Relaxed structures: Fm-3m HoAs(100) on Fm-3m Cu(100)

2 cells of HoAs(100) on 5 of Cu(100), with [010] along [01-3]; the film is strained by −2.1% and −2.1% in the plane and +0.8% along its normal. The learned potential PET-MAD placed the film on the substrate, for up to three pairs of terminations. DFT then relaxed up to 6 Å on each side of the interface, with the rest of the substrate held and the rest of the film rigid, and the same atoms of each slab alone.

The interface (8 As, 35 Cu and 8 Ho atoms), relaxed in r2SCAN+rVV10:
51
Lattice="2.5239 5.0479 0 -5.0479 2.5239 0 0 0 35.84" pbc="T T F"
Cu -2.524 2.523 7.063
Cu 0 2.523 7.063
Cu -2.524 5.047 7.063
Cu 0 5.047 7.063
Cu -2.524 7.57 7.063
Cu -1.263 1.261 8.781
Cu -3.787 3.784 8.781
Cu -1.263 3.784 8.781
Cu 1.261 3.784 8.781
Cu -1.263 6.308 8.781
Cu 0.001 0.001 10.559
Cu -2.523 2.525 10.559
Cu 0.001 2.525 10.559
Cu -2.523 5.049 10.559
Cu 0.001 5.049 10.559
Cu -1.262 1.262 12.313
Cu -3.786 3.786 12.313
Cu -1.262 3.786 12.313
Cu 1.262 3.786 12.313
Cu -1.262 6.31 12.313
Cu 0 0 14.104
Cu -2.521 2.536 14.098
Cu -0.012 2.527 14.098
Cu -2.513 5.045 14.098
Cu -0.003 5.036 14.098
Cu -1.284 1.311 15.861
Cu -3.738 3.808 15.861
Cu 1.213 3.764 15.861
Cu -1.24 6.261 15.861
Cu -1.262 3.786 16.002
Cu 0 0 17.376
Cu -2.578 2.519 17.737
Cu 0.004 2.47 17.738
Cu -2.53 5.102 17.737
Cu 0.054 5.054 17.737
As -2.527 1.265 19.932
As 1.26 2.527 19.932
Ho -0.003 0.004 20.067
Ho -1.265 3.789 20.133
As -0.003 0.003 22.906
Ho -2.527 1.265 22.894
Ho 1.259 2.527 22.894
As -1.265 3.789 22.926
Ho -0.003 0.003 25.795
As -2.527 1.266 25.764
As 1.259 2.528 25.764
Ho -1.265 3.789 25.795
Ho -2.527 1.267 28.609
Ho 1.258 2.529 28.609
As -0.002 0.005 28.77
As -1.264 3.791 28.77

The strained slab of Fm-3m HoAs(100) alone (8 As and 8 Ho atoms), relaxed in r2SCAN+rVV10:
16
Lattice="2.5239 5.0479 0 -5.0479 2.5239 0 0 0 22.4" pbc="T T F"
As -2.527 1.268 6.803
As 1.259 2.53 6.803
Ho -0.003 0.007 6.976
Ho -1.265 3.792 6.976
Ho -2.527 1.267 9.748
Ho 1.259 2.53 9.748
As -0.003 0.006 9.79
As -1.265 3.792 9.79
As -2.527 1.266 12.644
As 1.259 2.528 12.644
Ho -0.003 0.004 12.675
Ho -1.265 3.79 12.675
Ho -2.527 1.268 15.489
Ho 1.258 2.53 15.489
As -0.002 0.005 15.65
As -1.264 3.791 15.65
